Relaxed point defects in PbTi2O5 (Pmmn)

Each is one defect in a periodic cell, named by the atoms that it adds and removes. Nearby atoms may have rearranged, and its site needn't be the most stable one. Unless it was free, the lattice is the bulk crystal's, which may come from another functional.

One interstitial H atom (HO60Pb12Ti24, charge +1), loosely relaxed in r2SCAN:
97
Lattice="0 0 10.1428 11.231 0 0 0 11.5859 0" pbc="T T T"
H 0.213 5.97 0.065
O 0.943 10.235 0.199
O 4.619 10.192 0.185
O 8.469 10.205 0.195
O 0.698 6.785 0.423
O 4.671 7.104 0.368
O 8.47 7.114 0.396
Pb 0.941 2.942 0.61
Pb 4.656 3.039 0.604
Pb 8.388 3.012 0.622
Ti 0.938 10.522 1.891
Ti 4.671 10.514 1.885
Ti 8.433 10.518 1.893
Ti 4.677 6.931 2.078
Ti 8.423 6.939 2.103
Ti 0.902 6.893 2.232
O 6.585 2.971 2.342
O 0.939 0.902 2.38
O 4.676 0.9 2.368
O 8.434 0.9 2.358
O 2.8 2.976 2.393
O 10.297 2.973 2.416
O 6.551 10.761 2.435
O 2.805 10.757 2.492
O 10.304 10.755 2.494
O 4.687 4.967 2.56
O 8.423 4.976 2.567
O 0.937 8.725 2.601
O 0.923 4.986 2.726
O 2.797 6.676 2.652
O 6.551 6.702 2.657
O 4.671 8.764 2.654
O 8.44 8.772 2.679
O 10.289 6.687 2.771
Ti 6.553 1.132 2.936
Ti 2.812 1.136 2.971
Ti 10.297 1.137 2.976
Ti 6.557 4.723 3.143
Ti 2.829 4.712 3.184
Ti 10.262 4.701 3.217
Pb 2.835 8.849 4.446
Pb 6.549 8.813 4.443
Pb 10.263 8.843 4.46
O 6.563 1.295 4.642
O 2.813 1.304 4.679
O 10.288 1.293 4.686
O 6.564 4.398 4.831
O 2.88 4.401 4.874
O 10.217 4.392 4.908
O 0.989 7.188 5.189
O 4.699 7.207 5.288
O 8.391 7.202 5.279
O 0.959 10.32 5.433
O 4.69 10.295 5.475
O 8.421 10.293 5.46
Pb 0.956 2.764 5.69
Pb 4.706 2.783 5.694
Pb 8.427 2.767 5.708
Ti 0.967 6.889 6.889
Ti 4.689 6.875 6.977
Ti 8.431 6.878 6.97
Ti 0.947 10.462 7.144
Ti 4.694 10.468 7.183
Ti 8.425 10.467 7.17
O 0.964 4.916 7.347
O 2.816 2.825 7.446
O 6.565 2.84 7.495
O 10.315 2.851 7.505
O 4.699 4.909 7.457
O 8.443 4.926 7.51
O 2.821 6.631 7.525
O 10.326 6.633 7.454
O 0.944 0.839 7.637
O 6.559 6.646 7.583
O 4.693 0.832 7.678
O 8.434 0.834 7.659
O 0.957 8.627 7.684
O 10.304 10.693 7.749
O 4.661 8.631 7.786
O 8.445 8.63 7.759
O 2.816 10.692 7.766
O 6.562 10.696 7.771
Ti 2.818 4.665 8.002
Ti 10.357 4.701 7.987
Ti 6.57 4.678 8.064
Ti 2.813 1.083 8.233
Ti 10.308 1.088 8.24
Ti 6.568 1.091 8.254
Pb 2.871 8.618 9.477
Pb 6.572 8.557 9.517
Pb 10.262 8.681 9.481
O 2.774 4.505 9.712
O 10.576 4.73 9.711
O 6.561 4.509 9.776
O 2.793 1.397 9.927
O 10.317 1.376 9.935
O 6.603 1.408 9.953

One interstitial H atom (HO60Pb12Ti24, charge -1), loosely relaxed in r2SCAN:
97
Lattice="0 0 10.1428 11.231 0 0 0 11.5859 0" pbc="T T T"
O 0.939 7.134 0.286
O 4.659 7.14 0.291
O 8.442 7.116 0.293
O 0.937 10.235 0.283
O 4.666 10.234 0.286
O 8.431 10.25 0.287
Pb 8.386 2.939 0.495
Pb 0.926 2.907 0.604
Pb 4.678 2.922 0.615
Ti 0.935 6.899 1.989
Ti 4.677 6.893 1.991
Ti 8.427 6.894 1.999
Ti 0.936 10.477 1.985
Ti 4.675 10.476 1.988
Ti 8.424 10.483 1.99
O 2.794 2.898 2.411
O 6.494 2.888 2.418
O 10.356 2.896 2.409
O 0.935 0.847 2.453
O 4.671 0.839 2.491
O 8.423 0.842 2.506
O 0.937 4.943 2.46
O 4.669 4.94 2.492
O 8.428 4.941 2.493
O 2.803 6.662 2.579
O 6.549 6.66 2.566
O 10.298 6.661 2.582
O 2.802 10.708 2.576
O 6.546 10.712 2.563
O 10.299 10.713 2.575
O 0.941 8.687 2.677
O 4.67 8.683 2.675
O 8.426 8.689 2.668
Ti 6.554 4.681 3.048
Ti 2.798 1.09 3.061
Ti 6.551 1.098 3.063
Ti 10.288 1.107 3.053
Ti 2.796 4.697 3.068
Ti 10.294 4.68 3.057
Pb 6.545 8.687 4.437
Pb 10.295 8.696 4.432
Pb 2.815 8.665 4.452
O 2.76 1.289 4.763
O 6.558 1.317 4.766
O 10.283 1.331 4.76
O 10.287 4.45 4.76
O 2.764 4.504 4.772
O 6.571 4.455 4.751
O 8.41 7.174 5.327
O 0.947 7.132 5.358
O 4.746 7.093 5.385
O 0.957 10.229 5.36
O 4.667 10.218 5.378
O 8.425 10.245 5.358
Pb 4.72 2.927 5.644
Pb 0.969 2.889 5.667
Pb 8.452 2.892 5.684
Ti 8.43 6.904 7.031
Ti 4.749 6.832 7.089
Ti 0.959 6.889 7.061
Ti 0.94 10.474 7.063
Ti 4.682 10.451 7.083
Ti 8.421 10.489 7.061
O 6.356 2.85 7.34
O 2.81 2.882 7.432
O 10.345 2.895 7.414
O 8.502 4.983 7.374
O 0.939 0.848 7.528
O 8.42 0.874 7.527
O 0.953 4.933 7.524
O 4.664 0.812 7.556
O 4.713 4.9 7.557
O 2.84 6.648 7.639
O 6.557 10.729 7.648
O 10.295 10.727 7.644
O 6.61 6.596 7.7
O 10.319 6.68 7.65
O 0.945 8.684 7.741
O 8.422 8.701 7.746
O 2.804 10.694 7.66
O 4.723 8.656 7.759
Ti 2.811 1.094 8.122
Ti 6.541 1.116 8.119
Ti 10.297 1.115 8.111
Ti 2.857 4.681 8.111
Ti 10.316 4.691 8.098
Ti 6.716 4.555 8.217
H 8.025 3.334 8.728
Pb 2.828 8.676 9.497
Pb 6.57 8.653 9.509
Pb 10.306 8.676 9.495
O 2.789 1.337 9.821
O 6.509 1.332 9.83
O 10.305 1.357 9.812
O 2.831 4.447 9.816
O 10.328 4.479 9.81
O 6.424 4.539 9.935
